Relaxed structures: Im-3m Li(110) on Fm-3m Ac(111)

8 cells of Li(110) on 5 of Ac(111), with [001] along [1-21]; the film is strained by +1.8% and −0.3% in the plane and +0.0% along its normal. The learned potential PET-MAD placed the film on the substrate, for up to three pairs of terminations. DFT then relaxed up to 6 Å on each side of the interface, with the rest of the substrate held and the rest of the film rigid, and the same atoms of each slab alone.

The interface (Ac20Li40), relaxed in r2SCAN+rVV10:
60
Lattice="0 6.9286 0 -10.0006 -3.4643 0 0 0 35.84" pbc="T T F"
Ac -8.033 0.014 6.92
Ac -4.032 0.014 6.92
Ac -0.032 0.014 6.92
Ac -6.033 3.478 6.92
Ac -2.032 3.478 6.92
Ac -8.016 -2.311 10.012
Ac -6.016 1.153 10.012
Ac -2.015 1.153 10.012
Ac -4.016 4.617 10.012
Ac -0.015 4.617 10.012
Ac -9.85 -1.055 13.271
Ac -5.859 -1.041 13.26
Ac -7.852 2.407 13.286
Ac -3.851 2.422 13.273
Ac -1.858 5.883 13.259
Ac -9.848 -3.35 16.404
Ac -7.862 0.121 16.402
Ac -3.856 0.123 16.378
Ac -5.85 3.563 16.403
Ac -1.846 3.571 16.397
Li -6.294 -1.5 19.369
Li -6.266 1.668 19.38
Li -1.306 1.688 19.377
Li -3.802 3.554 19.422
Li -1.276 5.408 19.378
Li -9.018 0.07 19.509
Li -8.556 3.531 19.494
Li -3.769 0.046 19.63
Li -6.253 3.546 21.809
Li -1.3 3.545 21.816
Li -8.778 -1.662 21.877
Li -6.289 0.074 21.88
Li -1.261 0.076 21.877
Li -8.772 1.804 21.881
Li -3.777 1.813 21.899
Li -3.774 5.255 21.915
Li -6.263 -1.663 24.296
Li -8.763 0.07 24.296
Li -3.763 0.07 24.296
Li -6.263 1.802 24.296
Li -1.262 1.802 24.296
Li -8.763 3.534 24.296
Li -3.763 3.534 24.296
Li -1.262 5.266 24.296
Li -8.765 -1.66 26.713
Li -6.265 0.072 26.713
Li -1.265 0.072 26.713
Li -8.765 1.804 26.713
Li -3.765 1.804 26.713
Li -6.265 3.536 26.713
Li -1.265 3.536 26.713
Li -3.765 5.269 26.713
Li -6.272 -1.658 29.076
Li -8.773 0.074 29.076
Li -3.772 0.074 29.076
Li -6.272 1.806 29.076
Li -1.272 1.806 29.076
Li -8.773 3.538 29.076
Li -3.772 3.538 29.076
Li -1.272 5.27 29.076

The strained slab of Im-3m Li(110) alone (Li40), relaxed in r2SCAN+rVV10:
40
Lattice="0 6.9286 0 -10.0006 -3.4643 0 0 0 23.04" pbc="T T F"
Li -6.272 -1.67 6.742
Li -8.772 0.062 6.742
Li -3.772 0.062 6.742
Li -6.272 1.795 6.742
Li -1.272 1.795 6.742
Li -8.772 3.527 6.742
Li -3.772 3.527 6.742
Li -1.272 5.259 6.742
Li -8.764 -1.671 9.104
Li -6.264 0.061 9.104
Li -1.264 0.061 9.104
Li -8.764 1.793 9.104
Li -3.764 1.793 9.104
Li -6.264 3.525 9.104
Li -1.264 3.525 9.104
Li -3.764 5.257 9.104
Li -6.261 -1.675 11.517
Li -8.761 0.057 11.517
Li -3.761 0.057 11.517
Li -6.261 1.79 11.517
Li -1.26 1.79 11.517
Li -8.761 3.522 11.517
Li -3.761 3.522 11.517
Li -1.26 5.254 11.517
Li -8.763 -1.672 13.934
Li -6.263 0.06 13.934
Li -1.263 0.06 13.934
Li -8.763 1.792 13.934
Li -3.763 1.792 13.934
Li -6.263 3.524 13.934
Li -1.263 3.524 13.934
Li -3.763 5.256 13.934
Li -6.271 -1.671 16.298
Li -8.771 0.062 16.298
Li -3.77 0.062 16.298
Li -6.271 1.794 16.298
Li -1.27 1.794 16.298
Li -8.771 3.526 16.298
Li -3.77 3.526 16.298
Li -1.27 5.258 16.298
